Relaxed surfaces of TaNb2O7F (Cmmm)

Miller indices refer to the conventional cell with roughly a = 6.5 Å, b = 10.9 Å, c = 3.9 Å. A slab's termination, or an adsorbate's site, needn't be the most stable one. Unless it was free, the lattice is the bulk crystal's, which may come from another functional.

A (100) slab (4 F, 8 Nb, 28 O and 4 Ta atoms), relaxed in r2SCAN with the first 18 atoms held:
44
Lattice="3.8412 0 0 0 10.7179 0 0 0 27.0487" pbc="T T F"
F 0 0 11.911
O 1.921 1.983 11.911
Nb 0 2.124 11.911
Ta 0 5.359 11.911
O 1.921 5.359 11.911
Nb 0 8.594 11.911
O 1.921 8.735 11.911
O 0 3.794 13.145
O 0 6.924 13.145
O 0 1.565 13.904
O 0 9.153 13.904
Ta 0 0 15.138
O 1.921 0 15.138
Nb 0 3.235 15.138
O 1.921 3.376 15.138
F 0 5.359 15.138
O 1.921 7.342 15.138
Nb 0 7.483 15.138
O 0 1.686 7.501
O 0 9.032 7.501
F 0 5.359 8.376
Ta 0 0 8.502
O 1.921 3.433 8.508
O 1.921 7.285 8.508
O 1.921 0 8.643
Nb 0 3.162 8.721
Nb 0 7.556 8.721
O 0 1.555 9.93
O 0 9.163 9.93
O 0 3.803 10.661
O 0 6.915 10.661
O 0 1.556 16.388
O 0 9.162 16.388
O 0 3.804 17.119
O 0 6.914 17.119
Nb 0 2.197 18.328
Nb 0 8.521 18.328
O 1.921 5.359 18.405
O 1.921 1.926 18.541
Ta 0 5.359 18.546
O 1.921 8.792 18.541
F 0 0 18.672
O 0 3.673 19.547
O 0 7.045 19.547

A (110) slab (4 F, 8 Nb, 28 O and 4 Ta atoms), relaxed in r2SCAN with the first 14 atoms held:
44
Lattice="6.2555 0 0 0 7.6824 0 0 0 25.9578" pbc="T T F"
Nb 2.771 0 11.883
Nb 2.771 3.841 11.883
O 2.892 1.921 11.956
O 2.892 5.762 11.956
O 0.704 0 12.079
O 0.704 3.841 12.079
F 4.591 0 12.979
F 4.591 3.841 12.979
O 2.222 0 13.879
O 2.222 3.841 13.879
O 0.034 1.921 14.002
O 0.034 5.762 14.002
Nb 0.155 0 14.075
Nb 0.155 3.841 14.075
F 2.625 0 6.863
O 5.37 0 8.332
O 3.368 2.026 8.312
O 3.368 5.656 8.312
O 5.58 3.841 8.359
Nb 3.504 0 8.509
Nb 3.749 3.841 8.722
O 1.99 0 9.875
O 2.059 3.841 9.954
Ta 6.217 0 10.137
O 0.073 1.917 10.151
Ta 0.129 3.841 10.16
O 0.073 5.766 10.151
O 4.289 0 10.533
O 4.38 3.841 10.555
O 4.802 0 15.403
O 4.892 3.841 15.425
Ta 2.798 0 15.798
O 2.853 1.924 15.806
Ta 2.965 3.841 15.821
O 2.853 5.758 15.806
O 0.868 0 16.003
O 0.936 3.841 16.083
Nb 5.433 0 17.236
Nb 5.678 3.841 17.449
O 3.602 0 17.599
O 5.813 1.815 17.646
O 3.812 3.841 17.626
O 5.813 5.867 17.646
F 0.301 3.841 19.095

A (310) slab (5 F, 10 Nb, 35 O and 5 Ta atoms), relaxed in r2SCAN with the first 24 atoms held:
55
Lattice="3.8412 0 0 0 16.3975 0 0 0 26.3726" pbc="T T F"
Ta 0 10.508 11.077
O 1.921 10.508 11.077
O 0 3.327 11.668
Nb 0 13.68 11.714
O 1.921 13.818 11.741
O 0 8.731 11.979
F 0 15.762 12.132
O 0 6.397 12.285
O 1.921 1.309 12.522
Nb 0 1.447 12.55
O 0 11.8 12.595
Ta 0 4.619 13.186
O 1.921 4.619 13.186
Nb 0 7.791 13.823
O 0 13.836 13.778
O 1.921 7.929 13.851
O 0 2.842 14.088
F 0 9.873 14.241
O 0 0.507 14.394
O 1.921 11.818 14.631
O 0 5.911 14.704
Nb 0 11.956 14.659
Ta 0 15.127 15.296
O 1.921 15.127 15.296
F 0 12.01 7.031
O 0 15.049 7.46
O 0 1.95 8.175
Nb 0 13.358 8.319
O 1.921 13.209 8.485
Ta 0 0 8.847
O 1.921 0.137 8.844
O 1.921 3.472 9.528
Nb 0 3.101 9.599
O 0 9.084 9.616
F 0 5.433 9.66
O 0 14.749 9.96
O 0 12.287 10.191
O 1.921 7.183 10.262
Nb 0 7.402 10.423
O 0 1.295 10.527
Nb 0 1.82 15.888
O 0 7.931 15.928
O 1.921 2.096 16.159
O 0 13.322 16.256
O 0 10.863 16.491
F 0 3.947 16.696
Nb 0 6.026 16.705
O 0 0.153 16.757
O 1.921 5.787 16.862
Ta 0 8.97 17.621
O 1.921 9.121 17.612
Nb 0 12.077 17.931
O 0 7.174 18.273
O 1.921 12.533 18.271
O 0 10.514 18.93
